Relaxed crystal structures

CaNiSn (P213), relaxed in r2SCAN:
{"group": "P2_13", "cell": {"a": 6.571}, "sites": [["Ca", "4a", 0.1641, 0.1641, 0.1641], ["Ni", "4a", 0.4367, 0.4367, 0.4367], ["Sn", "4a", 0.8268, 0.8268, 0.8268]]}

LaNiSn (P213), relaxed in r2SCAN:
{"group": "P2_13", "cell": {"a": 6.64}, "sites": [["La", "4a", 0.1607, 0.1607, 0.1607], ["Ni", "4a", 0.4487, 0.4487, 0.4487], ["Sn", "4a", 0.8361, 0.8361, 0.8361]]}

GdNiSn (F-43m), relaxed in r2SCAN:
{"group": "F-43m", "cell": {"a": 6.43}, "sites": [["Gd", "4a", 0, 0, 0], ["Ni", "4c", 0.25, 0.25, 0.25], ["Sn", "4b", 0.5, 0.5, 0.5]]}

YNiSn (F-43m), no spin, relaxed in r2SCAN:
{"group": "F-43m", "cell": {"a": 6.395}, "sites": [["Y", "4a", 0, 0, 0], ["Ni", "4c", 0.25, 0.25, 0.25], ["Sn", "4b", 0.5, 0.5, 0.5]]}

CaNiSn (P21/c), relaxed in r2SCAN:
{"group": "P2_1/c", "cell": {"a": 6.842, "b": 6.383, "c": 8.002, "beta": 129.66}, "sites": [["Ca", "4e", 0.2903, 0.6418, 0.2098], ["Ni", "4e", 0.1269, 0.0886, 0.9591], ["Sn", "4e", 0.2478, 0.1372, 0.3231]]}

SrNiSn (P21/c), relaxed in r2SCAN:
{"group": "P2_1/c", "cell": {"a": 7.141, "b": 6.657, "c": 8.11, "beta": 129.18}, "sites": [["Sr", "4e", 0.2957, 0.6457, 0.2064], ["Ni", "4e", 0.1165, 0.0908, 0.9519], ["Sn", "4e", 0.2267, 0.1437, 0.3095]]}

CaNiSn (I41md), relaxed in r2SCAN:
{"group": "I4_1md", "cell": {"a": 4.478, "c": 14.004}, "sites": [["Ca", "4a", 0, 0, 0], ["Ni", "4a", 0, 0, 0.5999], ["Sn", "4a", 0, 0, 0.4234]]}

NaNiSn (P21/c), relaxed in r2SCAN:
{"group": "P2_1/c", "cell": {"a": 7.075, "b": 6.368, "c": 7.89, "beta": 132.21}, "sites": [["Na", "4e", 0.2838, 0.6297, 0.1983], ["Ni", "4e", 0.1193, 0.0937, 0.9511], ["Sn", "4e", 0.2536, 0.1386, 0.3283]]}

MgNiSn (P42/mnm), relaxed in r2SCAN:
{"group": "P4_2/mnm", "cell": {"a": 6.168, "c": 5.71}, "sites": [["Mg", "4f", 0.2128, 0.2128, 0], ["Ni", "4d", 0, 0.5, 0.25], ["Sn", "4g", 0.3076, 0.6924, 0]]}
